Relaxed structures: CdS0.75Se0.25/Cd0.3125Mg0.6875S0.0625Se0.9375 on InP(110)

Each layer is strained to the substrate's lattice, and an alloy is one quasirandom cell.

Bulk Cd0.3125Mg0.6875S0.0625Se0.9375, strained in its (110) plane (5 Cd, 11 Mg, 1 S and 15 Se atoms), relaxed in r2SCAN+rVV10:
32
Lattice="8.3226 0 0 0 11.77 0 0 0 8.5677" pbc="T T T"
Mg 4.166 5.978 0.995
Se 2.085 4.51 1.065
Se 6.236 4.481 1.113
Mg 8.318 5.963 1.084
Se 2.032 10.201 1.056
Se 6.299 10.189 1.053
Mg 0 11.738 1.086
Cd 4.17 11.736 1.085
Se 4.162 7.389 3.145
Se 8.252 1.394 3.22
Cd 2.055 2.96 3.2
Mg 6.243 2.992 3.199
Se 0.001 7.36 3.229
Mg 2.077 8.838 3.218
Mg 6.246 8.839 3.219
Se 4.211 1.456 3.26
Se 6.293 4.436 5.309
Mg 4.162 11.741 5.34
Se 2.042 4.473 5.359
Cd 4.179 5.999 5.397
Mg 8.32 5.964 5.368
Se 2.089 10.246 5.364
Se 6.231 10.237 5.367
Mg 8.319 11.732 5.366
Se 4.168 1.407 7.448
Se 8.319 1.347 7.511
Cd 2.062 2.965 7.507
Cd 6.264 2.987 7.508
S 4.164 7.394 7.546
Se 8.321 7.357 7.502
Mg 2.137 8.776 7.483
Mg 6.186 8.776 7.483

A superlattice of the two layers (42 Cd, 22 Mg, 26 S and 38 Se atoms), relaxed in r2SCAN:
128
Lattice="8.3226 0 0 0 11.77 0 0 0 34.0161" pbc="T T T"
S 6.227 4.425 1.025
Cd 0.001 5.867 1.046
Cd 4.16 5.918 1.013
S 2.088 10.18 0.993
S 6.235 10.183 1.023
Cd 4.158 11.652 1.048
S 2.095 4.425 1.081
Cd 0.004 11.634 1.054
Cd 6.243 2.832 3.012
S 0.014 1.391 3.089
S 4.147 1.399 3.074
Cd 2.08 2.884 3.109
S 0.009 7.34 3.121
S 4.152 7.341 3.129
Cd 2.078 8.807 3.133
Cd 6.244 8.784 3.155
Cd 8.321 0.018 5.235
S 2.07 4.328 5.206
Se 6.251 4.323 5.186
Cd 4.105 5.844 5.176
Cd 0.054 5.865 5.171
S 2.065 10.292 5.2
S 6.26 10.289 5.207
Cd 4.165 11.724 5.159
Cd 2.082 8.929 7.346
Cd 6.24 8.916 7.346
S 0.015 1.408 7.373
Se 4.148 1.409 7.355
Cd 6.299 2.92 7.411
Cd 2.026 2.97 7.356
Se 0.006 7.32 7.363
Se 4.155 7.317 7.36
S 2.073 4.356 9.492
S 6.249 4.359 9.501
Cd 0.002 5.829 9.539
Cd 4.159 5.816 9.534
S 2.067 10.267 9.499
S 6.257 10.269 9.498
Cd 0.005 11.747 9.483
Cd 4.157 11.692 9.525
Cd 6.244 2.829 11.527
S 0.013 1.4 11.589
S 4.146 1.408 11.574
Cd 2.076 2.88 11.563
S 0.007 7.341 11.576
S 4.154 7.337 11.58
Cd 2.077 8.808 11.581
Cd 6.246 8.792 11.577
S 2.069 4.353 13.637
Cd 0.052 5.883 13.642
S 6.258 10.279 13.65
Cd 4.161 11.709 13.644
Cd -0.001 0.002 13.719
Se 6.248 4.347 13.676
Cd 4.104 5.868 13.655
S 2.064 10.276 13.668
Se 4.146 1.438 15.81
Cd 2.014 2.982 15.774
Cd 2.076 8.919 15.812
Cd 6.246 8.897 15.774
S 0.016 1.402 15.861
Cd 6.308 2.93 15.892
Se 0.007 7.298 15.86
Se 4.154 7.313 15.859
Mg 0.001 0.117 17.93
Cd 4.166 0.04 18.037
Se 2.069 4.479 17.951
Mg 4.172 5.914 17.996
Mg 8.311 5.938 18.018
Se 2.003 10.331 18.039
Se 6.325 10.318 18.001
Se 6.251 4.438 18.063
Se 8.261 1.422 20.139
Cd 2.055 2.993 20.136
Se 4.164 7.441 20.053
Se 8.321 7.384 20.124
Mg 2.063 8.873 20.131
Mg 6.261 8.883 20.113
Se 4.213 1.494 20.235
Mg 6.258 2.995 20.169
Se 6.288 4.486 22.239
Se 2.039 4.53 22.278
Mg 8.311 6.008 22.276
Cd 4.177 6.06 22.318
Se 2.087 10.258 22.285
Se 6.235 10.25 22.278
Mg 4.163 11.739 22.276
Mg 8.319 11.736 22.257
Se 4.164 1.43 24.363
Se 8.321 1.369 24.395
Cd 2.061 2.998 24.419
Cd 6.263 3.01 24.423
Se 8.319 7.392 24.414
Mg 2.129 8.817 24.415
Mg 6.196 8.822 24.411
S 4.167 7.451 24.471
Mg 0 0.005 26.544
Se 2.093 4.549 26.547
Mg 4.174 6.023 26.473
Mg 8.31 5.977 26.547
Se 2.026 10.241 26.543
Se 6.305 10.23 26.542
Se 6.229 4.506 26.595
Cd 4.169 11.767 26.572
Se 4.163 7.444 28.606
Se 8.264 1.43 28.672
Se 4.214 1.486 28.748
Cd 2.065 3.006 28.695
Mg 6.25 3.006 28.672
Se 0.001 7.385 28.684
Mg 2.067 8.872 28.695
Mg 6.258 8.873 28.702
Se 6.286 4.473 30.764
Mg 8.312 5.996 30.821
Se 2.085 10.27 30.836
Mg 4.163 11.748 30.803
Mg 8.317 11.744 30.791
Se 2.044 4.517 30.861
Cd 4.179 6.056 30.856
Se 6.234 10.26 30.851
Se 4.163 1.403 32.914
Se 8.321 1.387 32.915
Cd 6.247 3.001 32.945
Se 8.318 7.425 32.928
Cd 2.077 2.991 33.005
S 4.165 7.464 32.987
Mg 2.135 8.834 32.979
Mg 6.187 8.843 33.005
